Relaxed structures from a DFT study of these cases:
- tris(acetylacetonato)ruthenium adsorbed on a full inhibitor layer of acetic acid (bound by AcOH + OH* → C2H3O2* + H2O; 3.4 per nm²) on amorphous SiO2 with 4.1 OH per nm²
- the reaction [C2H3O2]* + Ru(acac)3 → acac* + [C2H3O2]Ru(acac)2 (Ru(acac)3 = tris(acetylacetonato)ruthenium) at a full inhibitor layer of acetic acid (bound by AcOH + OH* → C2H3O2* + H2O; 3.4 per nm²) on amorphous SiO2 with 4.1 OH per nm²
- the reaction O-H* + Ru(acac)3 → O-Ru(acac)2* + Hacac (Ru(acac)3 = tris(acetylacetonato)ruthenium) at a full inhibitor layer of acetic acid (bound by AcOH + OH* → C2H3O2* + H2O; 3.4 per nm²) on amorphous SiO2 with 4.1 OH per nm²
- tris(acetylacetonato)ruthenium adsorbed on a full inhibitor layer of acetic acid (bound by AcOH + OH* → C2H3O2* + H2O; 3.4 per nm²), less one molecule per cell, on amorphous SiO2 with 4.1 OH per nm²
- the reaction O-H* + Ru(acac)3 → O-Ru(acac)2* + Hacac (Ru(acac)3 = tris(acetylacetonato)ruthenium) at a full inhibitor layer of acetic acid (bound by AcOH + OH* → C2H3O2* + H2O; 3.4 per nm²), less one molecule per cell, on amorphous SiO2 with 4.1 OH per nm²
- the reaction [C2H3O2]* + Ru(acac)3 → acac* + [C2H3O2]Ru(acac)2 (Ru(acac)3 = tris(acetylacetonato)ruthenium) at a full inhibitor layer of acetic acid (bound by AcOH + OH* → C2H3O2* + H2O; 3.4 per nm²), less one molecule per cell, on amorphous SiO2 with 4.1 OH per nm²

They can include metastable forms and reference structures, such as a clean host or a free molecule. Learned potentials proposed many of the starting structures, and made any amorphous part.

A slab (C23H41O70RuSi29, net moment 1 μB), relaxed in r2SCAN+rVV10 with the first 34 atoms held:
164
Lattice="12.0481 0 0 -0.1842 12.0409 0 0 0 30" pbc="T T F"
H 6.495 8.504 6
H 1.397 2.37 6.221
H 5.891 4.253 6.189
H 11.44 11.547 6.236
O 0.269 11.591 6.618
O 0.771 2.226 6.933
O 8.161 3.645 7.092
H 10.633 4.226 7.212
Si 6.606 3.958 7.436
Si 6.571 8.685 7.449
Si 0.771 0.764 7.654
O 7.192 10.182 7.744
H 2.94 4.14 7.884
Si 9.444 3.98 8.027
O 5.941 2.668 8.148
O 7.549 7.546 8.092
O 5.076 8.57 8.086
O 2.237 0.405 8.21
O 6.488 5.182 8.481
O 9.145 0.083 8.704
O 11.695 0.874 8.784
O 9.067 5.368 8.81
O 3.884 10.753 8.875
O 9.703 2.679 8.951
Si 7.654 6.183 8.968
Si 7.948 10.878 9.001
Si 3.326 0.06 9.346
Si 10.2 1.178 9.301
Si 4.285 9.267 9.312
O 8.806 9.659 9.647
O 2.968 8.441 9.835
O 6.863 11.426 10.101
O 5.329 9.28 10.562
O 2.308 11.819 10.685
Si 3.002 4.312 9.332
O 2.983 5.904 9.5
O 4.469 1.167 9.664
Si 5.354 2.525 9.658
O 4.37 3.752 9.982
O 1.784 3.612 10.141
O 7.298 6.485 10.504
Si 2.835 7.036 10.614
O 6.554 2.657 10.749
O 10.361 1.106 10.909
Si 9.215 9.495 11.211
O 1.415 6.79 11.378
O 10.7 10.04 11.459
O 11.759 3.287 11.6
O 4.13 7.055 11.608
Si 1.334 3.33 11.673
O 9.035 7.978 11.718
Si 7.127 11.504 11.712
O 9.066 3.194 11.77
Si 10.474 2.366 11.927
Si 7.692 7.095 11.934
Si 4.991 8.408 11.928
O 7.941 0.9 12.029
Si 7.607 2.478 11.961
Si 2.022 0.312 12.128
O 8.192 10.374 12.088
O 2.009 1.939 12.18
O 0.327 11.877 12.355
O 6.434 7.962 12.521
O 1.774 4.569 12.654
Si 11.408 10.666 12.772
O 5.914 11.316 12.779
Si 1.25 6.098 12.858
O 4.029 9.275 12.896
O 8.04 5.906 12.954
O 2.777 11.637 13.243
O 0.26 9.428 13.315
O 7.052 2.871 13.428
O 10.706 1.896 13.454
O 11.84 5.961 13.604
O 1.956 7.252 13.776
O 10.312 11.317 13.779
Si 3.388 10.315 13.959
H 9.953 3.92 14.262
Si 1.15 8.557 14.347
H 5.061 6.564 14.389
Si 5.932 11.417 14.416
Si 10.202 0.729 14.478
Si 8.577 5.719 14.461
O 4.309 3.906 14.631
H 3.042 1.722 14.687
O 8.657 1.134 14.768
Si 7.292 2.006 14.782
H 1.521 2.652 14.814
O 9.203 4.259 14.76
O 9.7 6.867 14.763
O 6.114 0.902 14.912
O 2.286 9.564 14.895
Si 11.275 6.603 15
O 7.234 10.614 14.993
O 4.565 10.763 14.961
C 2.502 2.469 15.26
C 3.292 3.753 15.28
C 5.162 6.88 15.427
O 0.054 7.948 15.385
O 7.311 5.858 15.469
H 4.657 7.824 15.621
O 11.066 0.857 15.84
C 6.588 6.966 15.818
O 2.75 4.744 15.987
H 4.682 6.074 15.988
O 7.127 3.028 16.054
C 7.775 10.624 16.249
H 2.316 2.117 16.271
O 11.453 5.549 16.256
O 7.106 7.857 16.443
O 8.971 10.627 16.38
H 10.791 0.211 16.502
H 9.098 6.859 17.209
H 5.912 10.07 17.157
C 7.44 2.774 17.333
C 6.793 10.668 17.374
C 10.872 5.645 17.461
H 10.569 7.759 17.465
H 0.571 8.896 17.531
H 6.505 11.714 17.508
O 7.895 1.713 17.702
O 0.849 3.409 17.725
C 10.043 6.849 17.759
H 4.489 0.745 17.942
H 7.719 4.805 17.86
O 1.501 6.497 17.9
O 3.515 2.995 18.033
Ru 2.474 4.715 17.952
H 6.094 4.212 18.134
C 11.761 3.447 18.246
C 7.15 3.943 18.214
H 7.279 10.328 18.285
H 10.253 1.932 18.383
C 10.967 4.632 18.36
O 4.197 5.549 18.447
C 1.988 7.556 18.405
C 1.052 8.727 18.494
H 6.38 7.168 18.598
H 11.927 1.373 18.709
C 11.215 2.185 18.837
H 9.826 6.899 18.824
H 1.563 9.635 18.808
C 4.305 6.755 18.888
C 3.3 7.711 18.892
C 4.565 1.122 18.961
H 5.614 1.375 19.147
C 3.71 2.35 19.107
H 7.41 3.71 19.243
H 10.305 4.691 19.215
H 0.264 8.498 19.215
H 3.556 8.681 19.294
C 5.666 7.094 19.421
H 4.278 0.346 19.671
H 11.026 2.346 19.903
O 2.025 4.717 19.906
H 5.659 8.043 19.955
H 6.005 6.299 20.087
C 3.214 2.697 20.379
C 2.441 3.808 20.71
H 3.461 2.021 21.188
C 2.008 4.016 22.134
H 0.917 4.014 22.186
H 2.34 5 22.469
H 2.4 3.252 22.802

A slab (C11H24O64Si29), relaxed in r2SCAN+rVV10 with the first 34 atoms held:
128
Lattice="12.0481 0 0 -0.1842 12.0409 0 0 0 30" pbc="T T F"
H 6.495 8.504 6
H 1.397 2.37 6.221
H 5.891 4.253 6.189
H 11.44 11.547 6.235
O 0.269 11.591 6.618
O 0.771 2.226 6.933
O 8.161 3.645 7.092
H 10.633 4.226 7.212
Si 6.606 3.958 7.436
Si 6.571 8.685 7.449
Si 0.771 0.764 7.654
O 7.192 10.182 7.744
H 2.94 4.14 7.884
Si 9.444 3.98 8.027
O 5.941 2.668 8.148
O 7.549 7.546 8.092
O 5.076 8.57 8.086
O 2.237 0.405 8.21
O 6.488 5.182 8.481
O 9.145 0.083 8.704
O 11.695 0.874 8.784
O 9.067 5.368 8.81
O 3.884 10.753 8.875
O 9.703 2.679 8.951
Si 7.654 6.183 8.968
Si 7.948 10.878 9.001
Si 3.326 0.06 9.346
Si 10.2 1.178 9.301
Si 4.285 9.267 9.312
O 8.806 9.659 9.647
O 2.968 8.441 9.835
O 6.863 11.426 10.101
O 5.329 9.28 10.562
O 2.308 11.819 10.685
Si 2.985 4.288 9.333
O 3 5.885 9.469
O 4.475 1.158 9.658
Si 5.348 2.519 9.653
O 4.356 3.736 9.99
O 1.767 3.598 10.149
O 7.312 6.463 10.519
Si 2.849 7.024 10.568
O 6.542 2.651 10.749
O 10.331 1.092 10.909
Si 9.209 9.485 11.213
O 1.394 6.845 11.261
O 10.694 10.022 11.469
O 11.733 3.249 11.607
O 4.132 7.029 11.579
Si 1.303 3.317 11.689
O 9.02 7.972 11.737
Si 7.107 11.481 11.711
O 9.04 3.171 11.774
Si 10.446 2.341 11.949
Si 4.975 8.394 11.917
Si 7.588 2.463 11.964
Si 7.683 7.084 11.955
Si 2.008 0.304 12.134
O 7.892 0.882 12.067
O 8.185 10.365 12.087
O 2.013 1.933 12.183
O 0.317 11.849 12.359
O 6.409 7.942 12.526
O 1.709 4.627 12.591
Si 1.151 6.149 12.707
O 5.876 11.251 12.746
Si 11.389 10.65 12.79
O 3.988 9.236 12.88
O 8.005 5.919 13.02
O 11.664 6.19 13.263
O 2.749 11.607 13.254
O 7 2.866 13.425
O 0.206 9.402 13.364
O 10.659 1.832 13.456
H 5.644 5.332 13.617
O 1.896 7.2 13.72
O 10.288 11.281 13.801
Si 3.352 10.269 13.955
H 4.183 5.964 14.44
Si 1.114 8.502 14.351
Si 5.89 11.371 14.38
Si 10.167 0.694 14.498
Si 8.517 5.675 14.532
C 5.138 5.461 14.571
H 10.035 3.99 14.7
O 6.059 0.872 14.824
O 8.62 1.115 14.793
Si 7.256 1.961 14.761
O 1.003 2.965 14.837
O 9.091 4.179 14.757
Si 11.276 6.526 14.82
O 9.686 6.749 14.906
O 2.262 9.498 14.887
O 4.536 10.718 14.947
H 4.96 4.46 14.972
O 7.204 10.596 14.955
O 0.05 7.815 15.386
O 11.715 5.175 15.615
O 7.302 5.938 15.579
C 5.963 6.214 15.566
H 2.619 1.226 15.665
O 11.003 0.816 15.879
C 1.214 2.799 16.028
O 6.99 2.977 16.033
C 7.721 10.517 16.223
O 5.518 6.971 16.384
O 8.891 10.725 16.397
H 10.663 0.207 16.545
C 2.099 1.675 16.509
C -0.071 4.775 16.875
H 1.474 0.916 16.987
H 6.28 9.165 17.006
C 0.64 3.648 17.081
H 2.82 2.022 17.254
C 6.987 2.548 17.319
C 6.741 10.118 17.272
H 5.947 10.866 17.328
O 7.237 1.41 17.624
H 10.332 5.72 17.832
C 11.417 5.639 17.949
H 11.824 6.651 17.869
H 5.637 4.025 18.031
H 0.815 3.363 18.11
H 7.316 4.498 18.1
H 7.243 10.05 18.233
C 6.639 3.657 18.258
H 11.64 5.242 18.936
H 6.686 3.309 19.285

A molecule (C12H17O6Ru, net moment 1 μB), relaxed in r2SCAN+rVV10:
36
C12H17O6Ru
C -1.367 -1.235 -4.251
C -0.815 -0.554 -3.021
O -1.518 -0.826 -1.942
O 0.166 0.168 -3.046
H -2.421 -0.986 -4.375
H -1.306 -2.317 -4.126
H -0.804 -0.931 -5.129
Ru -1.096 -0.254 -0.108
C 0.184 -4.01 1.455
C -0.171 -2.554 1.436
O -0.789 -2.169 0.389
C 0.136 -1.741 2.534
C -0.284 -0.419 2.701
C -0.048 0.291 4
O -0.919 0.264 1.826
H 0.832 -4.23 0.604
H 0.683 -4.301 2.376
H -0.721 -4.606 1.329
H 0.649 -2.205 3.364
H 0.497 1.218 3.81
H 0.506 -0.319 4.708
H -1.008 0.571 4.438
C -1.168 3.907 -0.838
C -0.635 2.528 -0.607
O -1.54 1.623 -0.5
C 0.739 2.307 -0.546
C 1.386 1.074 -0.417
C 2.873 0.993 -0.569
O 0.835 -0.062 -0.22
H -0.379 4.655 -0.851
H -1.895 4.151 -0.062
H -1.697 3.928 -1.793
H 1.376 3.169 -0.686
H 3.35 1.954 -0.391
H 3.282 0.239 0.102
H 3.087 0.68 -1.595

A molecule (C12H17O6Ru, net moment 1 μB), relaxed in r2SCAN+rVV10:
36
C12H17O6Ru
C -3.698 -1.34 -2.695
C -2.542 -0.945 -1.843
O -2.693 -0.615 -0.624
O -1.359 -0.905 -2.311
H -4.562 -1.575 -2.078
H -3.426 -2.189 -3.319
H -3.95 -0.509 -3.357
Ru -0.648 -0.248 -0.466
C 0.657 -3.985 1.076
C 0.308 -2.527 1.032
O -0.287 -2.157 -0.036
C 0.608 -1.706 2.126
C 0.237 -0.367 2.283
C 0.489 0.334 3.586
O -0.357 0.35 1.407
H -0.255 -4.578 0.981
H 1.286 -4.228 0.218
H 1.171 -4.26 1.994
H 1.1 -2.176 2.966
H 1.04 1.258 3.401
H 1.041 -0.287 4.286
H -0.466 0.616 4.033
C -0.711 3.951 -1.119
C -0.168 2.566 -0.926
O -1.054 1.646 -0.93
C 1.212 2.37 -0.797
C 1.873 1.139 -0.741
C 3.373 1.09 -0.768
O 1.31 -0.008 -0.704
H 0.068 4.709 -1.082
H -1.456 4.155 -0.348
H -1.223 4.008 -2.081
H 1.833 3.254 -0.829
H 3.817 2.082 -0.744
H 3.732 0.506 0.081
H 3.699 0.573 -1.673

A slab (C23H41O70RuSi29, net moment 1 μB), relaxed in r2SCAN+rVV10 with the first 34 atoms held:
164
Lattice="12.0481 0 0 -0.1842 12.0409 0 0 0 30" pbc="T T F"
H 6.495 8.504 6
H 1.397 2.37 6.221
H 5.891 4.253 6.189
H 11.44 11.547 6.236
O 0.269 11.591 6.618
O 0.771 2.226 6.933
O 8.161 3.645 7.092
H 10.633 4.226 7.212
Si 6.606 3.958 7.436
Si 6.571 8.685 7.449
Si 0.771 0.764 7.654
O 7.192 10.182 7.744
H 2.94 4.14 7.884
Si 9.444 3.98 8.027
O 5.941 2.668 8.148
O 7.549 7.546 8.092
O 5.076 8.57 8.086
O 2.237 0.405 8.21
O 6.488 5.182 8.481
O 9.145 0.083 8.704
O 11.695 0.874 8.784
O 9.067 5.368 8.81
O 3.884 10.753 8.875
O 9.703 2.679 8.951
Si 7.654 6.183 8.968
Si 7.948 10.878 9.001
Si 3.326 0.06 9.346
Si 10.2 1.178 9.301
Si 4.285 9.267 9.312
O 8.806 9.659 9.647
O 2.968 8.441 9.835
O 6.863 11.426 10.101
O 5.329 9.28 10.562
O 2.308 11.819 10.685
Si 3 4.302 9.328
O 3.001 5.896 9.471
O 4.47 1.165 9.664
Si 5.352 2.523 9.66
O 4.368 3.749 9.986
O 1.79 3.588 10.14
O 7.31 6.475 10.512
Si 2.843 7.024 10.587
O 6.526 2.658 10.783
O 10.333 1.1 10.906
Si 9.213 9.491 11.211
O 1.411 6.773 11.309
O 10.7 10.025 11.465
O 11.735 3.275 11.568
O 4.138 7.036 11.584
Si 1.305 3.317 11.665
O 9.027 7.98 11.731
Si 7.108 11.484 11.713
O 9.038 3.175 11.771
Si 10.452 2.365 11.926
Si 7.692 7.089 11.948
Si 4.983 8.398 11.921
Si 7.59 2.468 11.985
Si 2.011 0.297 12.132
O 7.891 0.887 12.067
O 8.208 10.389 12.09
O 1.975 1.928 12.213
O 0.329 11.825 12.35
O 6.424 7.954 12.517
O 1.734 4.568 12.631
Si 1.207 6.107 12.79
Si 11.428 10.608 12.781
O 5.885 11.249 12.754
O 3.999 9.25 12.883
O 8.037 5.918 12.986
O 0.239 9.356 13.324
O 2.758 11.622 13.255
O 10.737 1.81 13.407
O 11.739 6.081 13.401
O 7.058 2.846 13.482
O 1.95 7.237 13.704
O 10.386 11.235 13.866
H 5.1 5.927 14.024
Si 3.358 10.281 13.956
Si 1.136 8.49 14.354
Si 5.912 11.341 14.397
Si 10.275 0.682 14.462
Si 8.541 5.664 14.499
O 9.226 4.213 14.589
H 4.559 3.073 14.662
O 6.156 0.84 14.838
O 8.714 1.006 14.764
Si 7.366 1.897 14.772
Si 11.265 6.518 14.906
O 9.674 6.785 14.899
H 4.333 7.259 14.946
O 2.26 9.521 14.887
O 7.213 10.472 14.91
H 3.572 1.647 15.043
H 2.874 3.299 15.048
C 4.99 6.394 15.005
O 4.533 10.738 14.954
C 3.749 2.691 15.288
O 0.062 7.829 15.392
H 9.469 3.868 15.475
O 1.588 5.09 15.484
O 7.241 5.759 15.471
C 6.317 6.781 15.545
H 4.55 5.644 15.668
H 9.101 9.074 15.735
O 11.096 0.773 15.855
O 11.481 5.297 16.021
O 6.615 7.837 16.032
C 0.639 4.686 16.114
O 7.329 2.7 16.207
C 7.544 10.464 16.229
H 0.723 2.605 16.345
H 10.786 1.467 16.451
C 8.84 9.786 16.511
H 9.619 10.553 16.569
C 4.093 2.886 16.732
O 9.424 2.938 16.945
H 4.361 8.812 16.921
C 0.65 3.484 16.993
O 4.363 4.1 17.054
O 6.851 11.016 17.051
H 3.902 0.827 17.186
C 8.271 2.588 17.159
H 8.774 9.295 17.48
C 4.108 1.803 17.606
H 11.796 3.412 17.593
H 1.541 3.495 17.619
H 8.489 6.754 17.585
H 2.829 9.324 17.683
C 3.765 8.791 17.834
H 9.17 5.217 18.106
H 7.385 1.012 18.225
O 4.601 6.645 18.226
C 3.554 7.378 18.281
C 7.804 2.001 18.432
O 6.656 4.951 18.525
C 8.689 6.13 18.461
H 4.358 9.314 18.59
C 2.301 6.959 18.743
H 1.509 7.698 18.725
H 7.004 2.619 18.838
Ru 4.671 4.781 18.908
H 11.864 5.789 18.947
C 4.496 1.841 18.956
H 8.626 1.933 19.139
C 7.376 5.819 19.116
H 9.362 6.665 19.13
H 5.012 11.865 19.139
C 1.951 5.693 19.225
O 2.718 4.672 19.313
O 4.828 2.882 19.606
C 4.593 0.54 19.702
C 0.54 5.475 19.702
H 3.598 0.103 19.817
H 0.385 4.426 19.945
C 7.039 6.476 20.312
H 0.357 6.073 20.598
H 5.025 0.705 20.686
O 4.892 5.534 20.738
H 7.777 7.153 20.719
C 5.888 6.272 21.069
C 5.742 6.933 22.407
H 4.833 7.539 22.41
H 6.597 7.559 22.654
H 5.617 6.17 23.177

A slab (C23H41O70RuSi29, net moment 1 μB), relaxed in r2SCAN+rVV10 with the first 34 atoms held:
164
Lattice="12.0481 0 0 -0.1842 12.0409 0 0 0 30" pbc="T T F"
H 6.495 8.504 6
H 1.397 2.37 6.221
H 5.891 4.253 6.189
H 11.44 11.547 6.236
O 0.269 11.591 6.618
O 0.771 2.226 6.933
O 8.161 3.645 7.092
H 10.633 4.226 7.212
Si 6.606 3.958 7.436
Si 6.571 8.685 7.449
Si 0.771 0.764 7.654
O 7.192 10.182 7.744
H 2.94 4.14 7.884
Si 9.444 3.98 8.027
O 5.941 2.668 8.148
O 7.549 7.546 8.092
O 5.076 8.57 8.086
O 2.237 0.405 8.21
O 6.488 5.182 8.481
O 9.145 0.083 8.704
O 11.695 0.874 8.784
O 9.067 5.368 8.81
O 3.884 10.753 8.875
O 9.703 2.679 8.951
Si 7.654 6.183 8.968
Si 7.948 10.878 9.001
Si 3.326 0.06 9.346
Si 10.2 1.178 9.301
Si 4.285 9.267 9.312
O 8.806 9.659 9.647
O 2.968 8.441 9.835
O 6.863 11.426 10.101
O 5.329 9.28 10.562
O 2.308 11.819 10.685
Si 2.989 4.289 9.328
O 2.96 5.882 9.487
O 4.471 1.166 9.665
Si 5.35 2.527 9.657
O 4.365 3.752 9.986
O 1.785 3.534 10.113
O 7.295 6.472 10.509
Si 2.835 7.027 10.588
O 6.535 2.669 10.766
O 10.333 1.097 10.908
Si 9.206 9.488 11.218
O 1.404 6.819 11.323
O 10.695 10.002 11.507
Si 1.312 3.298 11.65
O 11.74 3.266 11.574
O 4.135 7.032 11.577
O 9.006 7.975 11.731
Si 7.108 11.494 11.711
O 9.045 3.183 11.771
Si 10.453 2.362 11.928
Si 7.666 7.086 11.944
Si 4.975 8.394 11.919
Si 7.591 2.484 11.974
Si 2.01 0.283 12.139
O 7.884 0.9 12.061
O 8.203 10.394 12.094
O 1.972 1.913 12.218
O 0.33 11.803 12.369
O 6.412 7.958 12.522
O 1.767 4.574 12.563
Si 1.22 6.095 12.777
Si 11.422 10.598 12.822
O 5.884 11.257 12.752
O 3.995 9.244 12.883
O 8.006 5.906 12.981
O 2.76 11.606 13.26
O 10.713 1.824 13.42
O 11.75 6.06 13.376
O 0.231 9.347 13.388
O 7.047 2.882 13.456
O 1.965 7.19 13.735
O 10.371 11.256 13.887
Si 3.362 10.268 13.963
Si 1.161 8.46 14.38
Si 5.891 11.391 14.387
Si 10.228 0.706 14.478
Si 8.501 5.828 14.509
H 4.008 3.643 14.632
H 3.964 5.426 14.609
O 6.09 0.897 14.798
O 8.659 1.044 14.75
Si 7.32 1.945 14.761
O 9.002 4.317 14.768
O 9.717 6.871 14.814
Si 11.284 6.498 14.881
O 2.284 9.496 14.906
O 7.187 10.533 14.957
O 4.543 10.732 14.956
C 4.359 4.551 15.122
H 5.449 4.577 15.055
O 1.382 4.653 15.355
O 7.208 6.382 15.374
O 0.107 7.768 15.415
H 9.424 4.128 15.618
H 8.961 9.034 15.845
O 11.002 0.8 15.895
O 11.381 5.269 15.989
C 0.452 4.501 16.107
O 7.146 2.78 16.173
C 7.597 10.652 16.251
H 6.237 8.468 16.424
H 10.599 1.439 16.5
C 8.823 9.853 16.548
H 9.69 10.516 16.472
C 3.951 4.582 16.562
C 7.308 6.66 16.701
H 4.3 2.496 16.792
H 0.953 2.638 16.976
O 3.628 5.717 17.028
O 7.015 11.351 17.043
O 9.188 2.75 17.102
H 5.303 7.159 17.101
C 6.282 7.641 17.133
C 7.982 2.841 17.225
C 0.38 3.528 17.229
C 3.956 3.385 17.307
O 8.152 6.128 17.385
H 3.712 10.347 17.365
H 11.399 3.292 17.484
H 8.767 9.492 17.574
H 10.744 8.066 17.84
H 0.839 4.009 18.096
H 6.465 7.988 18.145
H 2.306 11.029 18.209
H 10.819 6.341 18.268
C 3.116 10.306 18.28
H 0.586 9.517 18.387
C 7.273 3.037 18.515
H 6.623 3.913 18.455
O 1.227 6.284 18.543
C 11.169 7.336 18.529
C 0.62 7.401 18.524
C 1.241 8.661 18.489
C 2.608 8.912 18.479
H 3.996 1.132 18.613
C 3.476 3.225 18.599
O 3.536 8.03 18.614
H 6.63 2.171 18.69
Ru 3.194 6.1 18.961
H 3.781 10.572 19.105
C 3.474 1.863 19.225
H 7.996 3.145 19.317
O 2.962 4.146 19.339
H 2.443 1.533 19.378
O 5.146 5.883 19.383
H 10.808 7.578 19.533
H 7.604 6.115 19.721
H 3.937 1.918 20.213
C 5.626 6.134 20.541
C 7.109 5.941 20.677
O 2.661 6.538 20.828
H 7.311 4.907 20.974
H 7.526 6.59 21.446
C 4.893 6.534 21.667
C 3.509 6.7 21.77
H 5.466 6.714 22.567
H 2.339 8.029 22.949
C 2.9 7.102 23.082
H 2.187 6.338 23.397
H 3.648 7.239 23.86

A slab (C8H20O64Si29), relaxed in r2SCAN+rVV10 with the first 34 atoms held:
121
Lattice="12.0481 0 0 -0.1842 12.0409 0 0 0 27.5" pbc="T T F"
H 6.495 8.504 6
H 1.397 2.37 6.221
H 5.891 4.253 6.189
H 11.44 11.547 6.235
O 0.269 11.591 6.618
O 0.771 2.226 6.933
O 8.161 3.645 7.092
H 10.633 4.226 7.212
Si 6.606 3.958 7.436
Si 6.571 8.685 7.449
Si 0.771 0.764 7.654
O 7.192 10.182 7.743
H 2.94 4.14 7.884
Si 9.444 3.98 8.027
O 5.941 2.668 8.148
O 7.549 7.546 8.092
O 5.076 8.57 8.086
O 2.237 0.405 8.21
O 6.488 5.182 8.481
O 9.145 0.083 8.704
O 11.695 0.874 8.784
O 9.067 5.368 8.81
O 3.884 10.753 8.875
O 9.703 2.679 8.951
Si 7.654 6.183 8.968
Si 7.948 10.878 9
Si 3.326 0.06 9.347
Si 10.2 1.178 9.301
Si 4.285 9.267 9.312
O 8.806 9.659 9.647
O 2.968 8.441 9.835
O 6.863 11.426 10.101
O 5.329 9.28 10.562
O 2.308 11.819 10.685
Si 2.998 4.3 9.327
O 2.996 5.894 9.468
O 4.471 1.165 9.664
Si 5.35 2.525 9.657
O 4.366 3.75 9.984
O 1.789 3.581 10.135
O 7.311 6.467 10.515
Si 2.844 7.024 10.583
O 6.533 2.666 10.766
O 10.333 1.1 10.907
Si 9.208 9.493 11.215
O 1.41 6.779 11.303
O 10.693 10.023 11.488
O 11.738 3.274 11.567
O 4.136 7.035 11.58
Si 1.309 3.313 11.662
O 9.017 7.982 11.733
Si 7.108 11.493 11.711
O 9.042 3.184 11.766
Si 10.453 2.368 11.924
Si 4.981 8.394 11.922
Si 7.59 2.481 11.973
Si 7.684 7.085 11.95
Si 2.013 0.292 12.135
O 7.887 0.898 12.058
O 8.203 10.393 12.093
O 1.972 1.923 12.211
O 0.331 11.817 12.363
O 6.42 7.948 12.521
O 1.742 4.568 12.619
Si 1.218 6.105 12.78
Si 11.418 10.615 12.804
O 5.886 11.258 12.754
O 4.005 9.248 12.888
O 8.05 5.918 12.994
O 2.763 11.615 13.252
O 10.722 1.828 13.413
O 11.753 6.071 13.4
O 0.213 9.357 13.369
O 7.047 2.874 13.458
O 1.957 7.231 13.704
O 10.373 11.263 13.878
Si 3.361 10.279 13.959
Si 1.147 8.483 14.363
Si 5.892 11.381 14.391
Si 10.241 0.713 14.474
Si 8.535 5.749 14.515
O 8.67 1.032 14.74
O 9.092 4.251 14.709
O 6.105 0.885 14.806
Si 7.33 1.932 14.755
Si 11.298 6.502 14.91
O 9.714 6.81 14.897
O 2.269 9.515 14.892
O 7.165 10.492 14.958
O 4.536 10.739 14.958
O 7.182 6.161 15.386
O 0.102 7.797 15.414
H 9.428 3.991 15.583
O 1.619 5.013 15.564
H 9.566 9.847 15.777
O 11.025 0.818 15.883
O 11.486 5.264 16.002
O 7.208 2.762 16.176
C 0.646 4.675 16.193
C 7.634 10.597 16.232
H 8.438 8.631 16.31
H 10.606 1.435 16.501
C 8.762 9.657 16.489
H 0.643 2.628 16.675
C 7.087 6.034 16.725
H 4.964 6.002 16.77
H 5.667 7.595 16.954
O 7.166 11.374 17.027
O 9.272 2.763 17.058
C 8.067 2.731 17.214
C 0.62 3.582 17.209
C 5.784 6.547 17.242
O 7.979 5.557 17.388
H 9.12 9.773 17.507
H 1.525 3.639 17.811
H 11.775 3.621 17.827
H 5.739 6.447 18.322
C 7.383 2.63 18.528
H 6.496 3.26 18.541
H 7.057 1.591 18.641
H 8.064 2.895 19.33

A slab (C8H20O64Si29), relaxed in r2SCAN+rVV10 with the first 34 atoms held:
121
Lattice="12.0481 0 0 -0.1842 12.0409 0 0 0 27.5" pbc="T T F"
H 6.495 8.504 6
H 1.397 2.37 6.221
H 5.891 4.253 6.189
H 11.44 11.547 6.235
O 0.269 11.591 6.618
O 0.771 2.226 6.933
O 8.161 3.645 7.092
H 10.633 4.226 7.212
Si 6.606 3.958 7.436
Si 6.571 8.685 7.449
Si 0.771 0.764 7.654
O 7.192 10.182 7.743
H 2.94 4.14 7.884
Si 9.444 3.98 8.027
O 5.941 2.668 8.148
O 7.549 7.546 8.092
O 5.076 8.57 8.086
O 2.237 0.405 8.21
O 6.488 5.182 8.481
O 9.145 0.083 8.704
O 11.695 0.874 8.784
O 9.067 5.368 8.81
O 3.884 10.753 8.875
O 9.703 2.679 8.951
Si 7.654 6.183 8.968
Si 7.948 10.878 9
Si 3.326 0.06 9.347
Si 10.2 1.178 9.301
Si 4.285 9.267 9.312
O 8.806 9.659 9.647
O 2.968 8.441 9.835
O 6.863 11.426 10.101
O 5.329 9.28 10.562
O 2.308 11.819 10.685
Si 3 4.3 9.327
O 3 5.894 9.469
O 4.47 1.166 9.663
Si 5.35 2.524 9.655
O 4.369 3.751 9.986
O 1.792 3.58 10.134
O 7.319 6.462 10.519
Si 2.843 7.024 10.583
O 6.536 2.665 10.76
O 10.334 1.101 10.906
Si 9.204 9.494 11.217
O 1.407 6.779 11.3
O 10.688 10.024 11.489
O 11.741 3.278 11.563
O 4.132 7.037 11.586
Si 1.312 3.312 11.662
O 9.017 7.983 11.739
Si 7.103 11.495 11.712
O 9.046 3.185 11.753
Si 10.457 2.371 11.92
Si 4.977 8.399 11.923
Si 7.595 2.483 11.963
Si 7.685 7.086 11.956
Si 2.009 0.29 12.135
O 7.886 0.899 12.063
O 8.196 10.393 12.092
O 1.974 1.922 12.211
O 0.323 11.823 12.354
O 6.413 7.943 12.518
O 1.748 4.569 12.618
O 5.872 11.267 12.742
Si 1.214 6.104 12.777
Si 11.415 10.619 12.803
O 4.001 9.248 12.891
O 8.022 5.93 13.02
O 2.749 11.608 13.255
O 10.732 1.827 13.405
O 7.052 2.893 13.445
O 11.751 6.065 13.396
O 0.218 9.365 13.363
O 1.951 7.232 13.7
O 10.372 11.266 13.879
Si 3.362 10.278 13.967
H 4.997 5.586 14.193
Si 1.141 8.486 14.361
Si 5.89 11.39 14.383
Si 10.244 0.716 14.467
Si 8.562 5.661 14.515
O 9.234 4.198 14.582
O 8.68 1.059 14.744
Si 7.329 1.938 14.736
O 6.1 0.902 14.784
Si 11.295 6.491 14.908
O 9.706 6.761 14.916
O 2.269 9.508 14.896
O 7.197 10.542 14.912
O 4.535 10.755 14.955
C 4.947 6.005 15.202
H 4.137 6.726 15.26
O 0.089 7.796 15.403
H 9.519 3.861 15.451
O 7.288 5.73 15.535
C 6.254 6.644 15.527
O 1.656 5.028 15.553
H 9.001 9.042 15.66
O 6.443 7.801 15.773
O 11.031 0.829 15.877
H 4.757 5.166 15.873
O 11.523 5.259 16.004
O 7.218 2.768 16.158
C 0.687 4.679 16.183
C 7.638 10.615 16.196
H 10.63 1.461 16.489
C 8.833 9.76 16.455
H 9.705 10.414 16.549
H 0.626 2.628 16.635
O 9.293 2.906 16.999
O 7.115 11.341 17.007
C 8.091 2.787 17.171
C 0.669 3.572 17.184
H 8.697 9.25 17.407
H 1.6 3.58 17.747
H 11.854 3.633 17.842
C 7.445 2.64 18.502
H 7.075 1.614 18.572
H 6.582 3.3 18.574
H 8.158 2.837 19.295
